Relaxed point defects in Cd3ZnS4 (P-43m)

Each is one defect in a periodic cell, named by the atoms that it adds and removes. Nearby atoms may have rearranged, and its site needn't be the most stable one. Unless it was free, the lattice is the bulk crystal's, which may come from another functional.

Cd in place of one S atom (Cd19S23Zn6, charge -1, atomic moments summing to 0.5 μB), relaxed in r2SCAN+rVV10:
48
Lattice="-5.727 -5.727 5.727 -5.727 5.727 5.727 -5.727 0 -11.454" pbc="T T T"
S -9.95 -1.342 -7.167
S -7.303 1.32 -6.874
Zn -11.373 -0.101 -5.78
Cd -8.592 -3.085 -5.739
Zn -5.863 -0.121 -5.695
Cd -8.686 2.991 -5.585
Cd -10.885 -3.871 -4.561
S -4.516 1.453 -4.493
S -12.514 -1.606 -4.395
S -10.143 1.327 -4.36
S -7.134 -1.463 -4.321
Cd -3.036 -0.036 -3.101
Cd -14.079 -0.205 -2.953
Cd -8.651 -0.058 -2.877
Cd -11.451 2.913 -2.889
Cd -5.757 -2.882 -2.764
Cd -10.842 -3.407 -1.89
S -4.33 -1.351 -1.362
S -12.733 1.302 -1.431
S -7.08 1.344 -1.422
S -10.124 4.42 -1.368
S -10.027 -1.184 -1.07
Zn -5.682 0.04 -0.061
Cd -8.627 2.845 -0.096
Cd -8.427 -2.805 0.131
Zn -11.53 0.084 0.152
S -4.305 1.397 1.245
S -7.093 4.309 1.308
S -6.925 -1.285 1.419
S -10.088 1.427 1.42
S -13.035 -1.103 1.506
Cd -2.776 0.059 2.745
Cd -5.56 -2.909 2.85
Cd -11.571 -2.748 2.805
Cd -8.566 0.014 2.849
Cd -5.724 2.786 2.797
Cd -14.623 0.56 2.856
S -7.225 -4.39 4.043
S -10.076 -1.371 4.332
S -7.024 1.306 4.381
S -12.747 1.327 4.509
Cd -8.47 -2.849 5.627
Cd -8.573 2.807 5.717
Zn -11.385 -0.058 5.766
S -7.043 4.375 6.958
S -9.96 1.224 7.109
S -10.079 -1.39 9.968
Zn -11.568 -0.026 11.096

Cd in place of one S atom (Cd19S23Zn6, charge -3, atomic moments summing to 0.5 μB), loosely relaxed in r2SCAN+rVV10:
48
Lattice="-5.727 -5.727 5.727 -5.727 5.727 5.727 -5.727 0 -11.454" pbc="T T T"
Cd -8.381 0.097 -8.672
S -6.823 1.524 -7.328
Zn -5.649 0.106 -5.911
Cd -8.446 2.75 -5.805
Cd -8.932 -2.356 -5.344
Cd -10.022 -4.667 -4.651
S -6.959 -1.066 -4.368
S -10.119 1.409 -4.398
S -12.825 -1.211 -4.333
Cd -10.884 -2.606 -3.161
Cd -5.901 -2.844 -2.924
Cd -2.914 0.006 -2.92
Cd -8.617 0.103 -2.839
Cd -11.589 2.711 -2.759
Cd -14.298 0.028 -2.661
S -4.419 -1.401 -1.423
S -7.032 1.37 -1.31
S -10.136 4.207 -1.289
S -10.106 -1.124 -1.201
S -13.032 1.497 -1.06
Cd -8.561 -2.789 -0.087
Zn -5.699 -0.055 -0.033
Zn -11.631 0.062 0.12
Cd -8.641 2.757 0.058
S -10.031 -4.339 1.248
S -4.276 1.284 1.215
S -12.808 -1.454 1.437
S -7.043 -1.351 1.377
S -7.116 4.296 1.361
S -10.164 1.33 1.467
Cd -5.742 2.654 2.697
Cd -11.372 -2.917 2.848
Cd -8.634 -0.078 2.875
Cd -5.702 -2.852 2.992
Cd -14.371 0.049 3.011
S -4.398 -1.067 4.216
S -4.361 4.064 4.197
S -7.12 -4.467 4.326
S -7.187 1.381 4.328
S -10.09 -1.404 4.443
S -12.704 1.34 4.493
Zn -5.791 5.348 5.56
Zn -5.787 0.095 5.7
Cd -8.784 2.753 5.731
Cd -8.434 -2.843 5.751
Zn -11.433 -0.051 5.825
S -7.185 4.153 7.037
S -10.145 1.282 7.228

Zn in place of one S atom (Cd18S23Zn7, charge +2), loosely relaxed in r2SCAN+rVV10:
48
Lattice="-5.727 -5.727 5.727 -5.727 5.727 5.727 -5.727 0 -11.454" pbc="T T T"
S -7.012 -1.284 -9.983
Zn -5.547 0.179 -8.831
S -7.065 1.321 -7.136
Cd -8.327 -2.636 -5.909
Zn -11.466 -0.031 -5.688
Cd -8.536 2.912 -5.69
Zn -5.748 0.031 -5.632
S -10.027 1.313 -4.43
S -4.428 1.456 -4.388
S -12.66 -1.477 -4.315
S -7.042 -1.342 -4.266
Cd -11.054 -2.966 -2.99
Cd -2.947 0.055 -2.936
Cd -8.596 0.02 -2.793
Cd -11.372 2.662 -2.843
S -7.064 1.393 -1.366
S -10.171 4.431 -1.405
S -10.109 -1.347 -1.323
S -4.331 -1.313 -1.324
S -12.842 1.288 -1.336
Cd -8.552 -2.815 0.027
Zn -5.752 0.009 -0.014
Cd -8.566 2.884 -0.016
Zn -11.454 -0.017 0.056
S -10.081 1.38 1.328
S -4.392 1.388 1.302
S -7.115 4.421 1.343
S -7.049 -1.323 1.384
S -12.914 -1.217 1.421
Cd -5.721 -2.917 2.798
Cd -14.401 0.386 2.754
Cd -5.772 2.858 2.798
Cd -11.492 -2.756 2.877
Cd -8.571 0.039 2.867
Cd -3.08 0.06 2.918
Cd -11.375 2.837 2.92
S -7.12 -4.358 4.337
S -4.346 4.327 4.332
S -4.428 -1.442 4.413
S -10.063 -1.324 4.381
S -12.799 1.383 4.399
S -7.035 1.368 4.412
Zn -6.038 5.41 5.336
Cd -8.563 -2.818 5.749
Zn -11.447 -0.014 5.71
Cd -8.663 2.785 5.665
S -10.057 1.296 7.097
Cd -8.525 -0.093 8.525

Zn in place of one S atom (Cd18S23Zn7, charge +4), relaxed in r2SCAN+rVV10:
48
Lattice="-5.727 -5.727 5.727 -5.727 5.727 5.727 -5.727 0 -11.454" pbc="T T T"
S -7.038 -1.328 -10.044
Zn -5.96 -0.214 -8.42
S -7.061 1.307 -7.158
Cd -8.267 -2.565 -6.008
Cd -8.715 2.96 -5.64
Zn -5.641 0.073 -5.535
S -10.015 1.24 -4.467
S -6.991 -1.321 -4.337
Cd -8.521 0.017 -2.859
Cd -2.856 0.037 -2.903
Cd -11.4 2.528 -2.914
Cd -11.735 -2.417 -2.546
S -10.135 4.413 -1.464
S -7.03 1.393 -1.426
S -10.006 -1.267 -1.302
S -4.306 -1.277 -1.339
S -12.834 1.27 -1.321
Zn -5.747 0.008 -0.052
Cd -8.508 -2.801 0.017
Zn -11.352 0.062 0.051
Cd -8.444 2.74 0.091
S -10.014 -4.286 1.334
S -12.748 -1.385 1.259
S -7.053 -1.277 1.349
S -4.44 1.428 1.253
S -7.1 4.449 1.287
S -10.072 1.411 1.375
Cd -5.778 -2.86 2.788
Cd -3.222 0.028 2.809
Cd -5.783 2.895 2.765
Cd -11.356 -2.84 2.857
Cd -8.55 0.032 2.869
Cd -11.343 2.919 2.897
Cd -13.831 -0.294 3.16
S -10.091 -1.282 4.346
S -7.098 -4.316 4.36
S -4.436 -1.436 4.401
S -7.026 1.404 4.367
S -12.72 1.455 4.403
Zn -6.075 5.4 5.283
Cd -8.713 2.741 5.586
Cd -8.641 -2.826 5.676
Zn -11.403 0.033 5.723
Zn -5.757 -0.004 5.687
S -7.098 -1.35 7.022
S -10.11 1.382 7.092
Cd -8.613 0.035 8.506
S -10.082 -1.363 10.019

Zn in place of one S atom (Cd18S23Zn7, charge -2), relaxed in r2SCAN+rVV10:
48
Lattice="-5.727 -5.727 5.727 -5.727 5.727 5.727 -5.727 0 -11.454" pbc="T T T"
Cd -8.605 -0.073 -8.539
S -9.955 -1.503 -6.934
S -7.307 1.355 -6.914
Zn -5.75 0.005 -5.821
Zn -11.383 -0.137 -5.673
Cd -8.661 3.03 -5.614
Cd -8.329 -3.274 -5.478
Zn -10.545 -4.26 -4.704
S -4.479 1.459 -4.466
S -6.98 -1.33 -4.38
S -10.104 1.356 -4.368
S -12.644 -1.511 -4.258
Cd -3.057 -0.056 -3.076
Cd -8.591 -0.044 -2.911
Cd -11.372 3.018 -2.93
Cd -5.727 -2.87 -2.827
Cd -14.202 -0.093 -2.846
Cd -11.19 -3.218 -2.506
S -12.601 1.337 -1.511
S -10.002 4.583 -1.505
S -7.081 1.36 -1.388
S -4.341 -1.374 -1.336
S -10.038 -1.286 -1.235
Zn -0.245 0.005 -0.31
Cd -8.684 2.912 -0.157
Zn -11.464 0.011 0.045
Zn -5.707 0.021 -0.034
Cd -8.506 -2.809 0.074
S -1.431 -1.37 1.268
S -4.322 1.312 1.327
S -7.124 4.27 1.34
S -6.978 -1.31 1.419
S -10.066 1.399 1.366
S -12.934 -1.138 1.464
Cd -14.444 0.884 2.73
Cd -11.55 -2.758 2.814
Cd -5.75 2.729 2.833
Cd -8.603 -0.011 2.872
Cd -5.624 -2.869 2.95
S -7.323 -4.36 4.082
S -4.454 4.327 4.268
S -10.078 -1.397 4.405
S -7.05 1.248 4.426
S -12.693 1.376 4.528
Cd -8.477 -2.875 5.773
Zn -11.427 -0.092 5.803
Cd -8.614 2.749 5.752
S -10.077 1.262 7.157

Zn in place of one S atom (Cd18S23Zn7, charge -4), relaxed in r2SCAN+rVV10:
48
Lattice="-5.727 -5.727 5.727 -5.727 5.727 5.727 -5.727 0 -11.454" pbc="T T T"
Cd -8.406 0.094 -8.656
S -6.935 1.482 -7.191
Zn -5.673 0.072 -5.862
Cd -8.468 2.809 -5.731
Zn -11.423 5.362 -5.735
Cd -8.794 -2.645 -5.414
Zn -10.32 -4.416 -4.713
S -6.97 -1.15 -4.362
S -10.102 1.398 -4.386
S -4.323 1.385 -4.45
S -12.835 -1.176 -4.304
Cd -10.979 -2.733 -3.038
Cd -5.886 -2.88 -2.893
Cd -2.894 0.009 -2.913
Cd -8.607 0.054 -2.863
Cd -11.493 2.786 -2.782
Cd -14.332 0.078 -2.679
S -4.407 -1.411 -1.409
S -7.03 1.361 -1.328
S -10.073 4.318 -1.339
S -10.052 -1.168 -1.194
S -12.865 1.453 -1.18
Cd -8.527 -2.848 -0.075
Zn -5.696 -0.05 -0.029
Cd -8.645 2.796 -0.004
Zn -11.562 0.04 0.101
S -4.283 1.307 1.216
S -7.02 -1.373 1.379
S -7.11 4.286 1.352
S -12.821 -1.364 1.458
S -10.12 1.351 1.452
Cd -14.585 0.254 2.7
Cd -5.719 2.685 2.73
Cd -11.4 -2.873 2.841
Cd -8.614 -0.083 2.86
Cd -5.683 -2.849 3.06
S -4.362 4.114 4.237
S -7.106 -4.491 4.349
S -4.36 -1.088 4.267
S -7.163 1.365 4.329
S -10.063 -1.407 4.444
S -12.792 1.262 4.394
Zn -5.763 0.062 5.719
Cd -8.768 2.723 5.736
Cd -8.378 -2.844 5.773
Zn -11.473 -0.051 5.764
S -7.207 4.144 7.055
S -10.212 1.294 7.194

Zn in place of one S atom (Cd18S23Zn7, charge +3, atomic moments summing to 0.5 μB), relaxed in r2SCAN+rVV10:
48
Lattice="-5.727 -5.727 5.727 -5.727 5.727 5.727 -5.727 0 -11.454" pbc="T T T"
S -6.991 -1.267 -9.983
Zn -5.576 0.169 -8.695
S -7.098 1.26 -7.114
Cd -8.284 -2.576 -5.979
Cd -8.628 2.906 -5.695
Zn -5.71 0.033 -5.564
S -12.771 -1.403 -4.398
S -10.035 1.283 -4.437
S -4.36 1.434 -4.395
S -7.026 -1.345 -4.279
Cd -2.9 0.041 -2.912
Cd -11.413 2.626 -2.892
Cd -11.484 -2.737 -2.764
Cd -8.575 0.016 -2.822
S -7.057 1.388 -1.395
S -10.189 4.404 -1.412
S -10.075 -1.325 -1.321
S -4.32 -1.301 -1.329
S -12.842 1.286 -1.337
Cd -8.541 -2.803 0.027
Zn -11.402 0.03 0.034
Zn -5.751 0.006 -0.035
Cd -8.505 2.831 0.03
S -12.817 -1.326 1.313
S -10.07 1.393 1.335
S -4.417 1.399 1.282
S -7.101 4.436 1.322
S -7.055 -1.302 1.366
Cd -5.75 -2.894 2.79
Cd -3.127 0.021 2.846
Cd -5.777 2.87 2.787
Cd -11.426 -2.815 2.864
Cd -8.56 0.042 2.867
Cd -11.344 2.863 2.908
Cd -14.09 -0.082 3.024
S -7.109 -4.338 4.35
S -4.437 -1.435 4.4
S -10.091 -1.296 4.351
S -12.757 1.427 4.413
S -7.04 1.393 4.395
Zn -6.039 5.422 5.331
Cd -8.628 -2.828 5.695
Zn -11.423 0.011 5.724
Zn -5.744 -0.009 5.717
Cd -8.641 2.816 5.665
S -10.073 1.355 7.08
Cd -8.58 -0.023 8.515
S -10.08 -1.379 10.04

Zn in place of one S atom (Cd18S23Zn7, charge +1, atomic moments summing to 0.6 μB), relaxed in r2SCAN+rVV10:
48
Lattice="-5.727 -5.727 5.727 -5.727 5.727 5.727 -5.727 0 -11.454" pbc="T T T"
S -7.083 -1.356 -9.995
Zn -5.595 0.148 -8.82
S -7.05 1.385 -7.14
S -10.064 -1.504 -6.917
Zn -11.447 -0.045 -5.703
Zn -5.717 0.038 -5.701
Cd -8.556 2.905 -5.67
Cd -8.616 -3.017 -5.404
S -6.998 -1.322 -4.36
S -10.053 1.329 -4.395
S -4.414 1.469 -4.397
S -12.697 -1.449 -4.317
Cd -11.017 -2.971 -3.135
Cd -14.23 -0.038 -2.87
Cd -8.523 0.002 -2.851
Cd -2.947 0.062 -2.931
Cd -11.368 2.702 -2.773
S -10.078 4.536 -1.506
S -10.078 -1.37 -1.392
S -7.049 1.395 -1.352
S -4.321 -1.328 -1.322
S -12.851 1.364 -1.299
Cd -8.595 2.909 -0.056
Cd -8.529 -2.838 -0.016
Zn -11.454 -0.037 -0.036
Zn -5.731 0.002 0.003
S -10.09 1.379 1.29
S -7.123 4.409 1.341
S -7.037 -1.348 1.388
S -12.894 -1.212 1.387
S -4.369 1.34 1.372
Cd -14.361 0.697 2.38
Cd -8.587 0.038 2.833
Cd -5.765 2.865 2.815
Cd -5.669 -2.869 2.871
Cd -11.502 -2.746 2.861
Cd -11.399 2.868 2.889
Cd -3.044 -0.002 3.02
S -12.81 1.349 4.338
S -7.123 -4.349 4.354
S -10.061 -1.328 4.382
S -7.043 1.345 4.397
S -4.368 4.359 4.361
Zn -6.047 5.442 5.414
Zn -11.471 -0.01 5.694
Cd -8.658 2.759 5.7
Cd -8.591 -2.837 5.781
S -10.092 1.284 7.118

Zn in place of one S atom (Cd18S23Zn7, charge -1, atomic moments summing to 0.5 μB), relaxed in r2SCAN+rVV10:
48
Lattice="-5.727 -5.727 5.727 -5.727 5.727 5.727 -5.727 0 -11.454" pbc="T T T"
Cd -8.6 -0.082 -8.559
S -7.206 1.376 -7.024
S -9.968 -1.504 -6.941
Zn -5.74 0.022 -5.821
Zn -11.385 -0.125 -5.671
Cd -8.63 2.974 -5.657
Cd -8.383 -3.088 -5.479
Zn -10.562 -4.318 -4.752
S -4.497 1.477 -4.463
S -10.091 1.347 -4.364
S -12.624 -1.536 -4.261
S -6.967 -1.31 -4.348
Cd -3.073 -0.045 -3.076
Cd -8.569 -0.006 -2.879
Cd -11.406 2.955 -2.908
Cd -14.208 -0.114 -2.847
Cd -11.144 -3.059 -2.56
S -10.032 4.562 -1.511
S -12.7 1.352 -1.424
S -7.064 1.38 -1.373
S -4.341 -1.37 -1.331
S -10.016 -1.253 -1.204
Zn -0.272 -0.07 -0.336
Cd -8.662 2.926 -0.142
Zn -5.704 0.015 -0.024
Cd -8.49 -2.824 0.09
Zn -11.478 0.034 0.073
S -4.32 1.308 1.338
S -7.127 4.292 1.348
S -6.972 -1.319 1.424
S -10.063 1.408 1.362
S -12.969 -1.133 1.452
Cd -11.549 -2.73 2.831
Cd -14.467 0.744 2.763
Cd -5.764 2.73 2.822
Cd -5.633 -2.898 2.931
Cd -8.592 -0.008 2.866
Cd -11.436 2.845 2.923
S -7.319 -4.375 4.092
S -4.437 4.295 4.268
S -10.068 -1.383 4.404
S -7.04 1.242 4.43
S -12.71 1.36 4.512
Cd -8.617 2.744 5.733
Cd -8.496 -2.888 5.759
Zn -11.426 -0.089 5.802
S -7.15 4.327 7.007
S -10.058 1.251 7.152

Zn in place of one S atom (Cd18S23Zn7, charge -3, atomic moments summing to 0.5 μB), relaxed in r2SCAN+rVV10:
48
Lattice="-5.727 -5.727 5.727 -5.727 5.727 5.727 -5.727 0 -11.454" pbc="T T T"
Cd -8.375 0.121 -8.67
S -6.893 1.515 -7.219
Zn -5.726 0.084 -5.811
Cd -8.479 2.84 -5.755
Cd -8.956 -2.492 -5.456
Zn -9.965 -4.647 -4.748
S -7.037 -1.154 -4.35
S -10.116 1.406 -4.399
S -4.351 1.403 -4.427
S -12.703 -1.345 -4.299
Cd -10.734 -2.896 -3.074
Cd -5.895 -2.873 -2.908
Cd -2.916 0.001 -2.918
Cd -14.226 -0.031 -2.753
Cd -8.653 0.065 -2.833
Cd -11.55 2.78 -2.799
S -4.421 -1.405 -1.42
S -7.051 1.366 -1.332
S -10.119 -1.189 -1.211
S -12.964 1.468 -1.174
S -10.169 4.237 -1.228
Cd -8.566 -2.805 -0.044
Zn -5.708 -0.043 -0.04
Zn -11.625 0.043 0.087
Cd -8.627 2.77 0.053
S -4.283 1.3 1.208
S -7.039 -1.348 1.381
S -10.158 1.326 1.447
S -7.102 4.306 1.364
S -12.9 -1.32 1.484
Cd -5.74 2.654 2.725
Cd -11.455 -2.842 2.83
Cd -8.631 -0.063 2.879
Cd -5.671 -2.858 2.969
Cd -14.625 0.212 3.032
S -4.393 -1.058 4.19
S -4.352 4.108 4.174
S -7.111 -4.448 4.304
S -10.086 -1.405 4.438
S -7.171 1.361 4.36
S -12.751 1.32 4.479
Zn -5.687 5.479 5.563
Zn -5.775 0.04 5.728
Cd -8.728 2.803 5.746
Cd -8.423 -2.834 5.75
Zn -11.429 -0.036 5.805
S -7.128 4.241 7.01
S -10.105 1.285 7.197

One interstitial Zn atom (Cd36S48Zn13, charge +2), relaxed in r2SCAN+rVV10:
97
Lattice="5.727 11.454 5.727 5.727 5.727 -11.454 -5.727 11.454 -5.727" pbc="T T T"
Cd 2.851 17.161 -14.073
S 4.338 12.802 -12.794
S 4.405 18.559 -12.761
S 1.302 15.764 -12.748
Zn 5.713 11.473 -11.449
Cd 2.846 14.278 -11.395
Zn -0.025 17.161 -11.416
Zn 5.726 17.157 -11.426
Cd 2.849 20.037 -11.405
Zn 5.715 22.862 -11.444
S 4.395 10.067 -10.122
S 1.324 12.759 -10.064
S -1.401 15.824 -10.083
S 4.361 15.81 -10.098
S 1.339 18.505 -10.093
S 4.368 21.542 -10.084
S 7.041 24.21 -10.057
Cd 0.032 8.567 -8.6
Cd 2.904 11.435 -8.601
Cd 8.594 11.509 -8.565
Cd 5.727 14.309 -8.595
Cd 0.036 14.368 -8.635
Cd 2.851 17.158 -8.584
Cd 8.564 17.167 -8.595
Cd 0.003 20.034 -8.587
Cd 5.723 20.019 -8.595
Cd 2.855 22.897 -8.585
Cd 8.592 22.867 -8.573
Cd 5.693 25.744 -8.577
Cd 5.701 8.637 -8.532
S 4.398 7.044 -7.101
S 1.387 10.071 -7.096
S 7.118 10.098 -7.08
S 4.393 12.781 -7.09
S 1.337 15.804 -7.056
S 7.076 15.811 -7.087
S 4.381 18.495 -7.096
S 1.35 21.541 -7.079
S 7.078 21.529 -7.082
S 4.364 24.235 -7.063
S -1.41 12.762 -7.033
Cd 2.873 20.014 -5.781
Cd 2.906 8.568 -5.735
Zn -2.85 11.445 -5.716
Zn 0.173 11.44 -5.717
Zn 5.737 11.436 -5.732
Cd 2.899 14.3 -5.747
Cd 8.559 14.303 -5.728
Cd -2.862 14.556 -5.728
Zn 0.013 17.205 -5.726
Zn 5.728 17.158 -5.737
Zn 11.306 17.168 -5.727
Cd 8.574 20.03 -5.729
Zn 5.738 22.887 -5.75
S 1.33 7.101 -4.407
S -1.414 10.122 -4.401
S 4.39 10.081 -4.385
S -4.303 12.764 -4.409
S 1.384 12.815 -4.356
S 7.078 12.783 -4.376
S 4.39 15.801 -4.387
S 10.083 15.799 -4.361
S 1.387 18.531 -4.378
S 7.082 18.511 -4.391
S 4.413 21.494 -4.414
S -1.315 15.874 -4.324
Cd 2.876 22.901 -3.093
Cd 2.854 5.787 -2.876
Cd 2.897 11.429 -2.868
Cd 0.021 14.314 -2.85
Cd 5.728 14.292 -2.868
Cd 2.871 17.132 -2.89
Cd 8.571 17.176 -2.868
Cd -0.034 19.988 -2.917
Cd 0.041 8.528 -2.799
S 1.311 4.42 -1.4
S 1.343 10.108 -1.365
S 4.372 12.791 -1.354
S 7.081 15.815 -1.366
S 4.419 18.476 -1.395
S 4.372 7.083 -1.341
S 1.363 15.827 -1.348
S -1.321 18.551 -1.321
S 1.431 21.58 -1.314
Cd 2.863 8.604 0.002
Zn 5.717 11.433 -0.023
Cd 2.863 14.299 -0.005
Cd 8.589 14.318 -0.03
Zn 5.739 17.135 0.002
Cd 2.869 19.795 0
S 1.355 7.079 1.342
S 1.354 12.793 1.347
S 7.041 12.83 1.315
S 4.363 15.823 1.345
S 4.384 10.105 1.367
Cd 5.704 14.317 2.852
S 4.361 12.805 4.355

One interstitial Cd atom (Cd37S48Zn12, charge +2), relaxed in r2SCAN+rVV10:
97
Lattice="5.727 11.454 5.727 5.727 5.727 -11.454 -5.727 11.454 -5.727" pbc="T T T"
S 1.334 18.581 -15.78
Cd 2.867 17.185 -14.085
S 4.344 12.78 -12.772
S 1.314 15.797 -12.755
S 4.389 24.277 -12.775
Zn 5.726 11.463 -11.426
Cd 2.862 14.301 -11.419
Zn -0.016 17.199 -11.431
Zn 5.746 17.182 -11.414
Cd 2.867 20.044 -11.405
Zn 5.714 22.882 -11.441
S 4.382 10.083 -10.114
S 1.34 12.775 -10.094
S 4.372 15.826 -10.106
S -1.399 15.853 -10.112
S 1.346 18.524 -10.091
S 4.373 21.559 -10.076
S 7.036 24.236 -10.058
Cd 0.084 14.424 -8.706
Cd 2.89 11.46 -8.6
Cd 8.595 11.498 -8.567
Cd 5.733 14.316 -8.605
Cd 2.868 17.176 -8.587
Cd 8.576 17.178 -8.588
Cd 0.005 20.044 -8.578
Cd 5.731 20.037 -8.593
Cd 2.845 22.902 -8.584
Cd 8.581 22.892 -8.578
Cd 5.696 25.758 -8.554
Cd 5.652 8.701 -8.465
S 4.369 7.058 -7.089
S 1.381 10.078 -7.104
S 4.395 12.794 -7.091
S -1.321 12.852 -7.115
S 1.356 15.812 -7.073
S 7.08 15.82 -7.091
S 4.383 18.519 -7.095
S 7.078 21.546 -7.078
S 1.347 21.555 -7.066
S 4.353 24.247 -7.058
S 7.124 10.123 -7.048
Zn 0.011 17.193 -5.756
Cd 2.874 20.034 -5.769
Zn 5.73 22.899 -5.753
Cd 2.884 8.582 -5.715
Cd -2.858 11.441 -5.722
Zn 0.188 11.456 -5.718
Zn 5.733 11.46 -5.717
Cd 2.899 14.308 -5.742
Cd 8.56 14.315 -5.726
Cd -2.854 14.54 -5.718
Zn 5.72 17.163 -5.748
Zn 11.284 17.175 -5.726
Cd 8.581 20.042 -5.735
S 1.336 7.089 -4.395
S 4.389 10.093 -4.378
S 7.076 12.803 -4.365
S 4.387 15.816 -4.387
S 10.083 15.802 -4.351
S 1.389 18.514 -4.408
S 7.081 18.516 -4.404
S 4.401 21.521 -4.405
S -1.317 10.055 -4.321
S 1.38 12.837 -4.344
S -1.313 15.88 -4.335
Cd 2.864 22.919 -3.08
Cd -0.075 19.927 -2.975
Cd -0.011 2.896 -2.872
Cd 2.861 5.778 -2.869
Cd 2.894 11.445 -2.864
Cd 5.72 14.308 -2.862
Cd 2.878 17.157 -2.888
Cd 8.564 17.182 -2.872
Cd 5.755 20.028 -2.89
Cd 0.019 14.344 -2.844
Cd 0.082 8.482 -2.74
S 1.326 4.42 -1.38
S 1.354 10.12 -1.352
S 7.073 15.827 -1.362
S 4.421 18.496 -1.392
S 1.328 21.51 -1.399
S 4.37 7.087 -1.342
S -1.307 12.844 -1.309
S 4.372 12.807 -1.347
S 1.366 15.853 -1.345
Cd 2.866 8.615 0.004
Zn 5.713 11.448 -0.014
Cd 2.864 14.32 -0.009
Cd 8.574 14.329 -0.018
Zn 5.732 17.145 0.005
Cd 2.868 19.809 -0.002
S 1.367 7.082 1.346
S 7.035 12.843 1.326
S 4.379 10.112 1.365
S 1.368 12.814 1.356
S 4.359 15.839 1.351
S 4.369 12.827 4.349

One Zn vacancy (Cd36S48Zn11, charge -2), relaxed in r2SCAN+rVV10:
95
Lattice="5.727 11.454 5.727 5.727 5.727 -11.454 -5.727 11.454 -5.727" pbc="T T T"
S 1.291 18.479 -15.888
S 1.359 15.826 -12.816
Cd 2.855 14.32 -11.474
Zn 0.002 17.183 -11.484
Cd 2.867 20.052 -11.474
S 4.366 10.093 -10.091
S 1.353 12.809 -10.103
S -1.346 15.837 -10.11
S 4.375 15.816 -10.099
S 1.355 18.539 -10.108
S 4.372 21.555 -10.098
Cd 5.666 25.827 -8.653
Cd 5.793 8.536 -8.646
Cd 2.863 11.442 -8.599
Cd -0.019 14.309 -8.59
Cd 5.749 14.32 -8.578
Cd 2.874 17.195 -8.595
Cd 5.749 20.049 -8.589
Cd 0.008 20.053 -8.591
Cd 2.87 22.936 -8.593
S 4.37 7.088 -7.086
S 1.343 10.11 -7.072
S 7.065 10.108 -7.077
S -1.36 12.815 -7.083
S 4.365 12.809 -7.078
S 1.357 15.83 -7.093
S 7.088 15.826 -7.083
S 4.381 18.538 -7.076
S 1.36 21.56 -7.081
S 7.084 21.56 -7.069
S 4.389 24.265 -7.077
Cd 8.648 19.986 -5.793
Cd 2.863 8.582 -5.745
Zn -0.031 11.456 -5.724
Zn 5.72 11.451 -5.728
Cd -2.921 14.262 -5.66
Cd 2.863 14.326 -5.719
Cd 8.649 14.371 -5.663
Zn -0.002 17.177 -5.732
Zn 5.753 17.18 -5.724
Cd 2.87 20.055 -5.706
Zn 5.725 22.904 -5.735
S 1.351 7.082 -4.373
S -1.363 10.099 -4.367
S 4.36 10.103 -4.369
S 1.346 12.812 -4.372
S 7.066 12.805 -4.385
S -1.351 15.834 -4.388
S 4.374 15.833 -4.368
S 10.155 15.883 -4.431
S 1.342 18.532 -4.388
S 7.083 18.543 -4.37
S 4.38 21.574 -4.371
Cd 2.855 5.715 -2.863
Cd -0.02 8.593 -2.871
Cd -2.924 11.526 -2.923
Cd 2.858 11.468 -2.852
Cd -0.02 14.325 -2.86
Cd 5.749 14.328 -2.857
Cd 8.646 17.124 -2.925
Cd -2.855 17.182 -2.855
Cd 2.861 17.209 -2.857
Cd 5.723 20.041 -2.87
Cd 0.065 20.098 -2.804
Cd 2.802 22.851 -2.808
S 1.362 4.367 -1.36
S 4.376 7.082 -1.362
S 1.355 10.089 -1.351
S 1.356 15.829 -1.355
S -1.357 18.537 -1.357
S -1.344 7.068 -1.344
S -1.349 12.792 -1.349
S 4.378 12.811 -1.347
S 7.084 15.847 -1.347
S 4.378 18.538 -1.34
S 1.296 21.611 -1.299
Cd 2.802 20.1 -0.062
Zn 0.003 5.689 0.004
Cd 2.876 8.592 0.022
Zn -0.001 11.446 0
Zn 5.731 11.453 0.026
Cd 2.865 14.322 0.021
Cd 8.585 14.314 -0.006
Zn -0.002 17.198 -0.002
Zn 5.719 17.178 -0.002
S 1.35 7.07 1.35
S 1.35 12.789 1.349
S 4.372 10.098 1.36
S 7.085 12.816 1.355
S 4.384 15.833 1.356
S 1.355 18.535 1.354
Cd 2.927 11.527 2.925
Cd 5.663 14.26 2.918
Cd 2.856 17.185 2.856
S 4.441 12.748 4.438
